Relaxed structures: amorphous SiO2/HfO2 with an oxide layer of 75% Yb and 25% La

Each slab has the added oxide between SiO2 below and HfO2 above. Learned potentials melted, quenched and relaxed it. DFT then relaxed only its middle, for up to 12 steps.

A slab (Hf24La2O108Si24Yb6), relaxed in r2SCAN:
164
Lattice="10.5 0 0 0 10.5 0 0 0 30" pbc="T T F"
O 4.485 0.013 5.183
O 4.401 7.62 5.245
O 4.502 2.638 5.729
O 2.312 8.982 5.823
Si 3.951 9.093 5.781
O 3.802 5.15 5.925
Si 5.057 1.201 6.179
O 6.688 1.162 6.344
Si 4.222 6.594 6.526
O 2.048 3.235 6.557
Si 3.596 3.694 6.573
O 0.42 6.954 6.959
Si 1.615 8.083 7.032
O 8.996 0.065 7.231
O 10.227 4.294 7.182
O 4.698 9.013 7.245
O 5.656 6.439 7.268
O 2.917 7.122 7.441
O 8.428 6.353 7.458
Si 7.608 0.792 7.66
O 4.47 0.941 7.697
Si 0.862 3.185 7.657
Si 9.959 5.845 7.698
O 0.477 1.61 7.84
O 0.916 9.347 7.833
Si 10.395 0.1 8.094
O 4.059 3.789 8.12
Si 6.963 6.134 8.16
Si 5.059 10.08 8.393
O 8.03 2.126 8.532
O 6.933 4.547 8.451
O 6.671 10.283 8.559
O 1.39 3.783 9.084
Si 7.758 3.477 9.343
O 10.21 6.049 9.324
Si 3.018 3.806 9.456
O 6.854 6.975 9.584
O 10.11 10.365 9.666
O 4.337 9.793 9.763
O 9.231 3.829 9.881
O 3.178 5.23 10.25
O 3.25 2.52 10.445
Si 9.956 5.084 10.639
O 6.918 3.226 10.738
O 8.063 0.765 10.86
O 8.446 8.604 10.884
Si 9.119 10.068 10.874
Si 7.051 7.745 11.023
O 0.866 4.714 11.348
Si 4.913 10.143 11.252
O 5.673 1.073 11.352
O 5.933 8.895 11.427
Si 2.195 5.608 11.516
Si 7.072 1.805 11.56
O 1.705 7.13 11.85
Si 3.032 1.72 11.861
O 9.052 5.497 11.895
O 3.558 0.175 11.958
O 1.456 1.475 12.207
O 6.879 6.814 12.341
O 9.844 10.326 12.305
O 2.912 5.122 12.847
O 7.629 2.231 13.008
O 3.696 2.614 13.039
Yb 7.401 4.614 12.958
O 3.842 7.982 13.009
Si 0.739 0.29 13.061
Si 2.271 7.975 13.167
O 1.556 9.427 13.171
O 5.404 4.737 13.449
Si 3.947 4.137 13.608
Yb 5.654 7.774 13.908
O 5.842 9.922 13.863
Yb 8.492 0.425 14.172
O 0.165 0.873 14.452
O 1.716 7.37 14.609
O 8.907 8.784 14.632
La 10.027 6.439 14.782
O 8.066 5.126 14.908
Si 4.964 0.258 14.958
O 3.331 0.167 15.062
O 3.345 4.161 15.096
O 5.57 1.721 15.248
O 3.989 7.826 15.808
La 2.266 2.235 15.94
O 6.764 7.488 15.945
O 7.971 0.373 16.15
Yb 2.879 5.931 16.249
O 0.788 5.278 16.309
Yb 2.226 9.206 16.4
O 5.46 10.06 16.387
Hf 8.382 8.881 16.544
O 5.223 5.443 16.804
Hf 7.391 5.454 16.811
O 9.043 6.966 17.107
Hf 6.322 1.286 17.191
Hf 5.315 8.227 17.217
O 0.432 2.539 17.313
O 6.674 3.329 17.315
O 10.181 9.294 17.443
O 1.926 0.507 17.569
O 4.258 2.139 17.663
O 2.765 4.359 17.732
O 8.98 4.446 17.725
O 1.745 7.513 17.865
Hf 0.638 4.298 18.15
O 3.659 9.393 18.051
Hf 4.786 4.061 18.19
O 7.11 8.889 18.174
Yb 10.409 0.793 18.509
O 7.944 1.271 18.549
O 4.524 7.174 18.695
Hf 10.316 7.636 18.804
O 6.809 5.485 18.883
O 5.59 0.437 18.987
Hf 3.448 0.792 19.044
Hf 7.976 3.266 18.999
O 0.124 5.782 19.533
Hf 2.993 8.214 19.555
O 9.694 2.645 19.773
Hf 7.188 10.046 19.869
O 6.294 3.11 20.011
O 1.564 3.627 20.041
O 4.277 4.881 19.97
O 9.241 9.916 19.993
O 1.41 0.874 20.188
Hf 5.642 6.421 20.193
O 1.097 8.416 20.175
O 3.949 2.049 20.634
O 3.546 9.906 20.58
O 6.646 8.229 20.708
O 9.308 7.451 20.841
O 3.857 7.336 21.198
Hf 0.424 2.321 21.326
Hf 3.022 4.002 21.336
Hf 0.017 5.87 21.694
Hf 10.37 9.264 21.705
Hf 5.694 2.369 21.786
O 6.574 0.22 21.854
O 6.544 5.891 21.862
O 2.03 5.59 21.999
Hf 2.933 0.499 22.234
O 10.123 3.924 22.28
Hf 7.795 7.542 22.315
O 10.081 0.756 22.377
O 2.181 2.427 22.406
O 4.815 4.051 22.508
O 1.647 9.554 22.538
O 7.603 2.631 22.572
O 0.561 7.465 22.785
Hf 2.652 7.623 22.789
O 8.737 9.221 22.933
O 8.859 5.964 23.021
O 4.649 1.242 23.058
Hf 8.371 0.88 23.492
Hf 5.456 5.764 23.531
O 3.769 9.355 23.489
Hf 5.689 9.806 23.471
O 6.254 7.835 23.642
Hf 8.495 4.007 23.706
O 3.702 6.495 24.033
O 6.841 4.765 24.505
O 9.094 2.351 24.611
O 6.929 0.188 24.662

A slab (Hf24La2O108Si24Yb6), relaxed in r2SCAN:
164
Lattice="10.5 0 0 0 10.5 0 0 0 29" pbc="T T F"
O 0.985 2.749 5.173
O 1.237 5.369 5.3
O 4.037 5.784 5.371
O 2.121 0.061 5.547
O 10.129 0.573 5.548
O 2.299 7.861 5.525
O 9.185 4.072 5.756
Si 2.515 6.272 5.848
Si 1.067 1.28 5.882
O 7.373 2.01 5.935
Si 0.334 4.105 5.87
O 6.572 4.59 5.859
O 6.233 7.219 5.919
O 8.583 8.67 5.853
Si 5.492 5.781 6.185
Si 7.741 3.559 6.387
Si 1.964 9.177 6.422
O 6.373 9.893 6.392
Si 9.562 9.841 6.461
Si 7.108 8.425 6.551
Si 7.122 0.737 6.95
O 0.416 9.106 6.972
O 8.574 0.166 7.477
O 1.441 1.63 7.451
O 0.587 4.054 7.471
O 2.531 6.176 7.466
O 5.068 5.57 7.745
O 2.905 9.26 7.748
O 7.752 3.458 8.042
O 3.155 3.699 8.016
O 7.347 8.009 8.111
O 6.284 1.317 8.207
Si 1.657 3.068 8.188
Si 3.575 5.255 8.3
Si 6.872 2.55 9.114
Si 2.796 9.19 9.374
Si 8.057 7.813 9.554
O 9.33 8.798 9.559
O 1.517 3.011 9.738
O 1.385 8.472 9.726
O 5.747 3.567 9.793
O 3.335 5.636 9.842
O 3.98 8.2 9.935
O 8.572 6.291 9.964
O 2.728 0.151 10.17
O 7.632 1.884 10.379
O 9.863 3.979 10.587
Si 0.075 8.881 10.61
O 7.001 8.296 10.659
Si 3.941 6.816 10.804
Si 0.834 3.444 11.106
Si 5.85 4.51 11.11
Si 8.88 5.175 11.124
O 5.432 6.094 11.082
O 0.301 10.37 11.251
Si 1.754 0.578 11.452
O 7.405 4.58 11.604
O 1.214 2.048 11.859
O 10.435 7.954 11.909
Si 7.662 1.429 11.967
O 1.575 4.536 12.018
Si 6.959 8.962 12.125
O 7.868 10.319 12.11
O 3.221 6.946 12.222
O 4.995 3.944 12.43
O 6.154 1.662 12.629
O 9.556 5.504 12.552
O 5.45 9.082 12.604
Yb 1.152 6.473 12.724
O 2.383 0.059 12.835
O 8.679 2.272 12.83
O 7.674 7.878 13.143
Si 5.635 2.872 13.563
La 5.669 6.225 13.904
Yb 8.732 4.053 13.976
Yb 4.08 9.763 14.009
La 2.407 3.637 14.258
O 0.131 3.301 14.399
O 6.648 3.762 14.426
Yb 0.89 10.012 14.401
O 4.556 2.312 14.638
O 1.371 5.934 14.725
Si 8.425 7.771 14.652
O 9.933 8.349 14.873
O 2.391 8.762 14.879
O 4.05 5.324 15.008
O 8.303 6.163 14.959
O 1.717 1.307 15.243
O 4.934 7.995 15.187
O 7.554 8.717 15.719
O 5.215 0.07 15.754
Yb 2.977 6.986 15.901
O 9.831 0.291 16.008
Hf 0.188 2.152 16.076
Yb 10.415 5.704 16.225
O 9.163 3.798 16.374
O 1.486 3.855 16.533
Hf 5.332 1.843 16.651
Hf 5.688 8.951 16.843
Hf 9.091 9.272 17.204
O 9.461 7.266 17.438
O 1.56 6.537 17.5
O 3.761 2.356 17.629
O 7.07 2.401 17.648
O 4.251 7.784 17.659
O 0.398 2.083 18.145
O 7.216 8.616 18.13
O 5.477 0.334 18.27
Hf 8.601 3.835 18.271
O 0.323 9.216 18.367
Hf 1.721 3.958 18.454
O 7.39 5.312 18.536
O 10.386 4.925 18.681
O 8.816 0.133 18.767
O 3.314 5.023 18.916
Hf 0.366 7.235 18.973
O 2.313 0.059 19.377
Hf 0.431 0.528 19.386
Hf 7.195 1.227 19.364
Hf 3.789 1.355 19.405
Hf 3.751 6.844 19.371
Hf 7.402 7.056 19.37
O 8.707 2.589 19.84
O 2.239 2.632 19.921
O 2.095 7.729 19.933
O 5.555 2.301 19.983
O 5.563 7.552 19.965
O 9.131 7.738 19.981
O 0.335 1.261 21.524
O 3.825 1.258 21.53
O 7.334 1.262 21.528
O 0.329 6.514 21.535
O 3.823 6.51 21.532
O 7.332 6.515 21.528
O 0.328 3.789 21.722
O 3.827 3.783 21.73
O 7.33 3.786 21.721
O 0.34 9.036 21.727
O 3.837 9.035 21.727
O 7.337 9.038 21.719
Hf 2.076 2.668 22.013
Hf 5.58 2.671 22.016
Hf 9.082 2.671 22.009
Hf 2.086 7.919 22.021
Hf 5.586 7.922 22.014
Hf 9.086 7.921 22.015
Hf 0.339 0.007 23.111
Hf 3.838 0.004 23.116
Hf 7.339 0.004 23.111
Hf 0.329 5.255 23.115
Hf 3.828 5.254 23.116
Hf 7.331 5.256 23.11
O 2.081 1.293 23.485
O 5.583 1.295 23.484
O 9.091 1.295 23.479
O 2.074 4.102 23.542
O 5.582 4.106 23.541
O 9.078 4.105 23.538
O 2.08 6.543 23.492
O 5.579 6.546 23.482
O 9.077 6.547 23.488
O 2.091 9.351 23.548
O 5.593 9.354 23.542
O 9.086 9.354 23.54

A slab (Hf24La2O108Si24Yb6), relaxed in r2SCAN:
164
Lattice="10.5 0 0 0 10.5 0 0 0 29" pbc="T T F"
O 3.092 10.142 5.134
O 5.09 1.649 5.151
O 2.459 2.173 5.167
O 7.808 2.2 5.416
O 2.63 7.328 5.441
Si 3.602 1.123 5.636
O 10.441 2.784 5.731
O 6.095 4.151 5.678
O 2.141 4.635 5.824
O 9.418 0.23 5.894
Si 6.279 2.517 5.868
O 0.182 6.115 5.886
Si 3.26 8.761 5.984
Si 1.507 3.139 6.063
Si 9.194 1.832 6.192
Si 1.749 6.162 6.217
O 4.846 8.746 6.207
O 8.343 5.433 6.323
O 9.32 8.074 6.451
O 6.265 6.781 6.623
Si 6.777 5.261 6.668
O 7.219 9.412 6.746
Si 9.443 6.507 6.822
Si 8.832 9.543 6.847
Si 6.088 8.315 7.113
O 3.617 1.126 7.267
O 6.202 2.205 7.467
O 2.619 8.9 7.462
O 1.699 2.822 7.658
O 8.988 1.961 7.817
O 1.749 6.509 7.824
O 6.53 4.688 8.168
Si 3.077 2.262 8.294
O 9.324 9.931 8.346
O 4.138 3.494 8.394
Si 5.746 3.326 8.545
O 9.465 6.393 8.454
Si 2.61 7.685 8.536
O 5.972 8.357 8.746
O 3.969 6.852 8.85
Si 9.285 0.91 9.008
O 0.113 1.156 9.818
O 3.106 1.74 9.843
Si 5.161 7.404 9.76
O 7.977 0.993 9.989
O 2.074 8.166 9.981
O 6.133 3.008 10.057
Si 9.729 6.126 10.052
O 5.8 6.079 10.407
O 0.241 5.007 10.558
O 10.173 7.571 10.704
O 8.314 5.835 10.825
O 4.88 8.365 11.049
Si 1.138 7.892 11.295
Si 3.243 2.044 11.431
Si 7.705 0.675 11.527
Si 5.976 3.111 11.631
Si 6.921 5.915 11.556
O 7.153 9.666 11.63
Yb 0.456 1.03 11.827
O 1.853 2.684 11.929
O 3.578 0.565 12.048
O 4.383 3.107 12.009
O 0.99 9.36 12.078
O 6.635 1.746 12.197
Si 6.029 8.654 12.152
O 6.608 4.465 12.284
O 1.671 6.811 12.385
O 8.978 0.922 12.47
Yb 0.976 4.61 12.546
O 6.754 7.229 12.551
O 5.323 9.381 13.427
Si 3.992 10.4 13.502
Si 1.279 9.65 13.733
O 0.959 0.672 13.894
O 10.037 3.917 13.92
O 2.878 9.242 13.863
O 2.24 4.691 14.319
La 8.342 2.38 14.46
Yb 4.354 4.089 14.538
O 4.657 6.144 14.487
O 4.104 1.043 14.561
Yb 2.474 6.84 14.591
O 0.576 8.528 14.576
O 6.199 2.933 14.948
La 5.822 7.82 15.707
O 0.678 6.393 15.753
Yb 0.405 4.359 15.966
O 9.115 9.909 16.174
Yb 5.194 1.526 16.297
Hf 10.108 8.138 16.306
O 6.349 10.184 16.256
O 9.147 3.001 16.43
O 8.428 7.078 16.367
O 3.539 7.549 16.374
O 3.877 3.423 16.481
Hf 7.858 10.189 17.638
O 1.254 2.181 17.765
O 1.052 8.165 17.778
O 6.8 1.777 17.867
O 9.678 5.06 17.876
O 6.645 8.18 17.939
O 1.978 5.041 18.034
O 7.079 4.908 18.11
Hf 2.944 3.125 18.202
Hf 8.38 3.194 18.241
Hf 2.852 7.146 18.162
O 4.136 1.351 18.258
Hf 8.235 6.631 18.349
O 9.089 8.675 18.484
O 9.114 1.099 18.619
O 4.556 6.361 18.968
O 3.72 8.749 19.002
Hf 0.365 1.597 19.455
Hf 5.617 1.642 19.532
Hf 0.449 5.01 19.497
O 4.456 3.455 19.57
Hf 5.753 4.945 19.627
Hf 5.5 8.343 19.564
Hf 0.249 8.412 19.608
O 9.724 3.337 19.716
O 9.65 6.627 19.817
O 6.46 10.225 19.82
O 1.663 6.838 20.007
O 1.101 10.247 19.98
O 1.72 3.246 20.057
O 6.955 3.185 20.064
O 6.884 6.725 20.084
O 0.421 1.502 21.677
O 5.67 1.497 21.689
O 0.416 4.997 21.677
O 5.666 4.992 21.691
O 0.418 8.499 21.679
O 5.667 8.488 21.69
O 2.95 1.496 21.873
O 8.198 1.495 21.882
O 2.946 5.001 21.875
O 8.193 4.992 21.89
O 2.947 8.499 21.875
O 8.196 8.494 21.885
Hf 1.832 3.248 22.156
Hf 7.081 3.242 22.177
Hf 1.831 6.749 22.159
Hf 7.081 6.743 22.177
Hf 1.833 10.249 22.159
Hf 7.085 10.244 22.172
Hf 4.416 1.495 23.269
Hf 9.674 1.496 23.268
Hf 4.415 4.996 23.271
Hf 9.673 4.993 23.269
Hf 4.415 8.495 23.271
Hf 9.671 8.495 23.269
O 0.469 3.248 23.634
O 5.711 3.242 23.649
O 0.467 6.746 23.635
O 5.712 6.741 23.649
O 5.711 10.245 23.64
O 0.467 10.251 23.634
O 3.269 3.248 23.686
O 8.526 3.242 23.702
O 3.269 6.749 23.69
O 8.527 6.746 23.699
O 3.268 10.247 23.693
O 8.525 10.246 23.699

A slab (Hf24La2O108Si24Yb6), relaxed in r2SCAN:
164
Lattice="10.5 0 0 0 10.5 0 0 0 29" pbc="T T F"
O 4.387 8.602 5.13
O 2.157 7.042 5.27
O 7.006 9.18 5.295
O 1.742 9.541 5.348
O 4.971 0.527 5.54
O 9.665 8.575 5.558
Si 2.89 8.423 5.706
Si 5.517 9.542 5.847
O 10.315 5.756 5.95
O 5.868 2.868 5.985
O 2.182 4.626 6.01
O 10.125 0.453 6.078
O 7.888 6.806 6.054
Si 8.16 8.385 6.129
O 8.047 4.34 6.154
Si 1.388 6 6.247
Si 0.329 9.527 6.168
O 3.144 2.26 6.293
Si 4.702 1.822 6.452
O 0.4 2.81 6.468
Si 8.85 5.644 6.619
Si 1.938 3.24 6.773
Si 7.188 3.207 6.876
Si 9.874 1.693 7.05
O 8.286 2.009 7.032
O 3.113 8.473 7.323
O 5.635 9.435 7.46
O 8.072 8.752 7.723
O 0.643 9.047 7.705
O 1.496 6.551 7.779
O 4.987 1.571 8.044
O 8.966 5.626 8.242
Si 1.843 8.073 8.247
O 6.578 3.609 8.346
O 1.97 3.516 8.357
O 10.328 1.296 8.534
Si 6.776 9.222 8.587
O 7.106 0.223 9.101
Si 5.439 2.745 9.091
O 4.354 3.901 9.373
O 9.917 3.648 9.639
Si 2.857 3.319 9.675
Si 9.118 5.062 9.763
O 2.043 8.447 9.802
O 6.606 8.341 9.944
Si 9.999 2.07 9.966
O 3.17 1.8 10.06
Si 7.193 0.94 10.518
O 6.039 2.142 10.541
O 10.093 6.176 10.457
O 8.55 1.741 10.659
O 7.812 4.885 10.7
O 2.259 4.227 10.87
O 0.527 1.574 11.056
O 3.259 6.654 11.205
Si 2.35 7.96 11.328
Yb 2.259 0.637 11.413
Si 7.286 8.665 11.412
O 8.858 8.284 11.472
O 7.033 10.285 11.656
Si 3.131 5.171 11.84
Si 9.899 7.047 11.799
O 0.927 7.691 12.098
O 3.085 9.191 12.082
Yb 6.585 4.081 12.163
O 4.591 4.572 12.164
O 6.515 7.89 12.58
O 9.61 6.214 13.121
O 3.115 1.182 13.264
O 2.495 5.283 13.31
O 6.519 5.487 13.819
O 5.69 2.95 13.976
Si 6.43 7.111 14.012
Yb 3.946 9.655 14.123
O 0.706 1.909 14.278
Yb 0.88 6.323 14.358
Yb 4.243 4.53 14.496
O 4.94 7.558 14.515
Si 2.269 1.669 14.582
O 7.98 2.087 14.746
O 2.574 8.246 14.911
O 5.679 0.426 15.039
Si 6.38 1.941 15.028
O 7.537 7.451 15.119
O 2.866 3.035 15.241
O 0.014 7.919 15.38
O 2.507 0.31 15.493
O 10.484 4.599 15.495
Hf 9.78 1.864 15.673
O 9.917 10.469 15.845
O 2.495 5.74 15.931
La 8.11 5.134 16.041
Hf 1.223 9.258 16.153
O 5.046 5.44 16.32
Hf 3.85 7.272 16.318
Yb 8.759 8.569 16.496
O 6.089 2.286 16.624
Hf 1.559 4.138 16.685
O 4.785 9 16.914
O 0.752 2.296 17.08
Hf 5.593 0.299 17.209
O 8.769 2.848 17.331
O 8.817 6.656 17.512
O 2.47 8.334 17.464
O 7.291 9.754 17.531
O 0.024 9.03 17.824
O 3.377 3.595 17.917
O 6.881 4.7 18.16
O 0.504 4.619 18.328
Hf 4.89 4.934 18.274
O 3.973 0.427 18.507
O 4.237 6.793 18.481
Hf 7.437 2.898 18.783
O 6.463 1.155 18.983
Hf 0.138 2.618 19.031
Hf 3.745 8.839 18.983
O 1.488 1.045 19.233
O 9.25 0.932 19.342
Hf 3.439 2.226 19.428
La 9.705 6.132 19.482
Hf 0.28 9.997 19.496
Hf 7.431 9.987 19.529
O 5.213 3.375 19.759
O 8.976 3.617 19.924
O 5.641 8.991 19.856
O 1.881 3.286 20.038
O 9.009 8.756 19.982
O 1.974 8.862 19.983
O 0.21 4.936 21.595
O 3.71 4.937 21.596
O 7.212 4.934 21.596
O 0.218 10.188 21.591
O 3.717 10.182 21.591
O 7.212 10.186 21.594
O 0.211 2.411 21.789
O 3.714 2.409 21.782
O 7.209 2.408 21.787
O 0.208 7.66 21.79
O 3.711 7.657 21.792
O 7.215 7.656 21.784
Hf 1.962 3.526 22.075
Hf 5.46 3.528 22.077
Hf 8.96 3.526 22.077
Hf 1.961 8.774 22.075
Hf 5.464 8.774 22.076
Hf 8.961 8.776 22.075
Hf 0.213 0.939 23.175
Hf 3.714 0.938 23.173
Hf 7.21 0.94 23.178
Hf 0.206 6.188 23.18
Hf 3.708 6.188 23.182
Hf 7.212 6.19 23.179
O 1.966 10.143 23.546
O 5.465 10.145 23.548
O 8.965 10.149 23.543
O 1.965 2.084 23.598
O 5.459 2.089 23.605
O 8.959 2.089 23.604
O 1.959 4.892 23.551
O 5.458 4.896 23.552
O 8.959 4.896 23.55
O 1.955 7.335 23.604
O 5.464 7.337 23.603
O 8.957 7.34 23.61

A slab (Hf24La2O108Si24Yb6), relaxed in r2SCAN:
164
Lattice="10.5 0 0 0 10.5 0 0 0 29" pbc="T T F"
O 1.002 2.716 5.207
O 2.278 7.878 5.229
O 2.104 0.169 5.27
O 9.487 4.816 5.324
O 1.642 5.239 5.336
O 3.65 2.209 5.472
O 10.461 9.365 5.532
Si 0.465 4.179 5.749
Si 2.14 1.703 5.822
Si 1.547 9.244 5.811
O 4.192 6.049 5.914
Si 2.596 6.413 5.934
O 9.032 7.354 5.915
O 7.857 9.764 5.878
O 6.905 5.936 5.972
O 5.622 3.816 6.071
O 6.033 1.217 6.244
Si 8.516 5.862 6.185
Si 9.152 8.893 6.343
Si 4.952 2.414 6.42
Si 5.515 5.344 6.587
Si 6.982 0.121 6.946
O 0.287 3.91 7.339
O 1.738 9.137 7.414
O 2.01 1.713 7.458
O 2.138 6.531 7.489
O 8.753 5.523 7.749
O 6.092 9.52 7.776
O 8.085 0.843 7.93
O 4.447 2.524 7.97
O 9.304 9.105 7.979
O 5.449 5.414 8.223
O 3.814 0.083 8.338
Si 2.284 7.912 8.311
Si 9.769 4.477 8.44
Si 3.244 1.565 8.5
O 3.886 8.082 8.56
Si 4.805 9.402 8.747
O 8.889 3.229 9.011
Si 8.855 10.304 8.965
O 10.407 5.342 9.679
O 1.527 7.954 9.687
Si 5.833 5.561 9.779
O 9.973 0.445 9.905
O 6.735 1.702 9.897
O 6.512 7.057 9.935
O 2.901 1.705 10.033
Si 7.764 3.01 10.175
O 6.9 4.409 10.178
O 7.714 9.687 10.156
O 5.271 9.834 10.269
O 4.537 5.329 10.745
O 9.007 7.501 10.653
Si 6.507 0.369 10.778
Si 7.487 7.989 10.863
Si 10.001 6.235 11.001
Si 1.714 8.134 11.297
Si 0.06 0.371 11.449
Si 2.641 1.814 11.623
O 8.359 2.719 11.596
O 0.946 9.531 11.611
O 1.012 1.656 11.758
O 0.853 6.806 11.751
O 3.097 3.342 11.913
O 3.183 8.207 11.857
O 9.328 5.341 12.116
Si 4.213 4.53 12.152
O 6.219 0.496 12.309
O 6.766 8.221 12.261
O 9.364 0.259 12.503
O 3.316 0.705 12.598
Yb 4.794 9.334 12.587
O 5.624 4.074 12.818
Yb 7.874 4.158 13.046
O 3.579 5.313 13.409
La 0.9 4.711 13.703
O 9.489 8.444 13.944
Si 9.375 10.084 13.998
O 9.4 3.946 14.412
Yb 2.397 0.547 14.623
O 1.676 2.603 14.717
O 7.15 5.552 14.701
O 5.114 9.516 14.674
O 7.967 10.414 14.715
Hf 5.167 4.871 14.793
O 0.301 10.368 14.753
O 0.842 6.486 14.982
La 7.372 7.897 15.001
Yb 6.149 0.91 15.213
O 6.355 3.067 15.247
O 4.884 6.798 15.27
O 2.5 9.005 15.446
Hf 0.542 8.28 15.526
O 3.859 1.445 15.911
Yb 8.269 4.075 16.172
O 3.87 4.163 16.161
Hf 4.239 8.298 16.235
Hf 2.32 2.901 16.535
O 9.239 8.363 16.541
O 9.052 2.198 16.593
O 6.131 8.496 17.028
O 1.143 4.342 17.247
O 6.268 1.092 17.337
Yb 5.128 2.877 17.425
O 1.21 1.236 17.464
O 6.501 4.511 17.474
O 0.998 8.178 17.587
Hf 9.778 1.556 18.163
O 3.871 7.622 18.161
O 9.062 4.8 18.272
O 3.279 2.522 18.461
Hf 9.595 8.57 18.456
O 8.669 10.406 18.558
O 8.062 7.472 18.843
Hf 6.143 7.898 18.931
Hf 0.392 4.653 18.951
O 3.151 9.939 19.124
Hf 6.955 0.948 19.171
Hf 2.205 1.098 19.225
O 8.336 2.505 19.243
Hf 7.277 4.427 19.244
Hf 2.197 8.213 19.165
O 0.532 2.683 19.605
O 5.893 2.782 19.577
O 0.685 6.501 19.635
O 0.562 9.702 19.644
O 5.922 6.056 19.694
O 5.948 9.757 19.689
O 1.833 1.025 21.301
O 7.08 1.021 21.289
O 1.836 4.523 21.308
O 7.083 4.528 21.292
O 1.833 8.018 21.301
O 7.081 8.02 21.296
O 4.553 1.014 21.489
O 9.809 1.024 21.491
O 4.558 4.517 21.498
O 9.81 4.52 21.495
O 4.557 8.014 21.495
O 9.808 8.022 21.489
Hf 0.426 2.772 21.79
Hf 5.669 2.766 21.773
Hf 0.427 6.271 21.786
Hf 5.675 6.267 21.783
Hf 0.424 9.771 21.781
Hf 5.671 9.766 21.778
Hf 3.089 1.013 22.886
Hf 8.336 1.021 22.875
Hf 3.092 4.514 22.891
Hf 8.336 4.52 22.878
Hf 3.089 8.012 22.887
Hf 8.339 8.021 22.878
O 7.044 2.773 23.241
O 7.045 9.777 23.247
O 1.797 2.765 23.265
O 4.24 2.76 23.308
O 9.484 2.769 23.311
O 1.797 6.273 23.263
O 4.24 6.263 23.314
O 7.046 6.272 23.257
O 9.486 6.273 23.304
O 1.797 9.77 23.252
O 4.24 9.763 23.311
O 9.486 9.771 23.304

A slab (Hf24La2O108Si24Yb6), relaxed in r2SCAN:
164
Lattice="10.5 0 0 0 10.5 0 0 0 29" pbc="T T F"
O 3.56 4.599 5.161
O 1.228 3.155 5.364
O 6.222 5.467 5.415
O 5.62 2.829 5.488
O 1.014 5.761 5.514
O 0.452 0.403 5.759
Si 5.069 4.354 5.808
Si 2.032 4.522 5.813
O 8.871 6.285 5.829
O 6.392 0.08 5.872
O 6.923 8.059 5.937
O 0.21 8.219 6.019
Si 7.275 6.494 6.17
Si 0.953 1.858 6.325
Si 10.4 6.647 6.316
Si 6.131 1.59 6.44
Si 10.399 9.663 6.692
Si 7.186 9.444 6.751
O 2.431 1.623 6.935
O 8.786 9.761 6.862
O 7.603 1.926 6.999
O 10.278 2.245 7.379
O 4.848 4.446 7.415
O 2.263 4.556 7.425
O 5.017 1.381 7.593
O 8.531 4.134 7.755
O 7.056 6.276 7.762
Si 8.781 2.547 7.886
O 0.083 6.417 7.926
Si 3.51 1.493 8.127
O 0.661 9.747 8.137
O 6.623 9.384 8.287
Si 3.548 4.322 8.384
Si 7.683 5.137 8.693
O 3.064 0.186 8.936
O 3.448 2.837 9.031
O 8.555 2.071 9.437
Si 10.483 5.843 9.402
Si 1.698 9.854 9.423
O 3.624 5.428 9.523
O 6.638 4.491 9.663
O 8.797 6.027 9.69
O 2.453 8.428 9.827
O 0.325 4.301 9.857
Si 6.436 9.335 9.879
O 4.963 8.986 10.337
O 6.849 0.292 10.438
O 7.301 8.048 10.413
O 0.723 6.439 10.729
O 0.854 10.292 10.682
Si 7.816 1.546 10.807
Si 3.594 8.464 11.008
Si 3.754 5.413 11.144
Si 8.152 6.923 11.132
Si 6.549 4.319 11.303
Si 0.888 4.858 11.357
O 6.994 2.794 11.49
O 5.026 4.583 11.626
O 3.805 6.942 11.586
O 2.448 4.599 11.684
O 7.49 5.578 11.802
O 8.738 1.033 12
O 9.205 7.422 12.156
O 3.137 9.346 12.251
O 0.137 4.442 12.681
La 0.729 8.976 12.669
Si 8.75 0.949 13.64
Yb 9.145 5.791 13.831
O 10.035 0.008 13.908
O 3.914 3.871 13.916
La 3.918 0.138 14.233
O 8.89 2.461 14.246
Yb 1.889 3.582 14.236
O 0.359 6.998 14.213
O 2.067 1.51 14.292
O 6.609 4.516 14.253
O 7.547 0.19 14.426
Si 5.292 3.671 14.694
O 7.682 6.812 14.844
O 5.532 2.037 14.873
O 1.849 9.268 14.917
O 5.171 8.963 15.217
Yb 0.678 0.538 15.687
O 9.287 4.778 15.739
O 0.415 3.011 15.771
Si 9.208 3.037 15.835
Yb 7.939 8.696 15.755
O 2.172 5.224 15.866
Hf 1.061 7.663 15.918
Hf 6.946 1.38 16.19
O 5.115 4.328 16.211
Hf 7.093 5.411 16.288
O 7.622 3.305 16.406
O 10.061 8.908 16.389
O 9.124 1.455 16.605
O 3.728 0.257 16.701
O 6.949 10.083 17.007
O 5.314 6.689 17.067
Hf 4.6 8.892 17.054
Hf 0.645 4.623 17.231
Hf 3.743 5.44 17.208
O 2.901 7.585 17.244
O 0.127 6.536 17.344
O 7.785 7.221 17.385
O 2.507 2.981 17.683
O 0.961 0.581 17.792
O 6.092 1.736 17.994
O 9.961 3.428 18.215
Hf 2.822 0.962 18.353
O 6.959 4.899 18.418
O 2.123 5.366 18.626
Yb 9.578 8.019 18.726
O 5.752 8.768 18.687
Hf 9.929 1.534 18.87
O 4.516 4.445 18.897
O 3.212 9.616 18.946
Hf 6.368 6.869 18.98
O 9.035 10.148 18.961
Yb 6.966 10.448 19.176
Hf 6.219 3.244 19.257
Hf 2.706 7.802 19.415
Hf 2.772 3.675 19.534
O 1.23 2.003 19.846
O 7.91 1.978 19.807
O 4.208 2.057 19.784
O 4.423 6.903 19.867
O 8.02 7.26 19.923
O 0.861 7.488 19.852
O 2.722 3.295 21.497
O 6.225 3.299 21.494
O 9.716 3.302 21.498
O 2.738 8.544 21.49
O 6.231 8.548 21.49
O 9.724 8.549 21.497
O 2.727 0.769 21.686
O 6.231 0.772 21.685
O 9.729 0.772 21.688
O 2.73 6.017 21.689
O 6.23 6.02 21.692
O 9.73 6.023 21.7
Hf 0.978 1.885 21.979
Hf 4.479 1.887 21.974
Hf 7.978 1.891 21.977
Hf 0.983 7.133 21.98
Hf 4.482 7.136 21.976
Hf 7.979 7.139 21.982
Hf 2.728 4.549 23.082
Hf 6.227 4.549 23.082
Hf 9.726 4.55 23.087
Hf 2.732 9.797 23.075
Hf 6.231 9.801 23.074
Hf 9.73 9.802 23.08
O 4.477 3.255 23.449
O 0.987 8.504 23.446
O 4.486 8.506 23.448
O 0.98 0.444 23.505
O 4.479 0.448 23.5
O 7.982 0.451 23.502
O 0.972 3.253 23.453
O 7.971 3.257 23.455
O 0.982 5.695 23.512
O 4.476 5.699 23.508
O 7.977 5.7 23.512
O 7.976 8.508 23.454
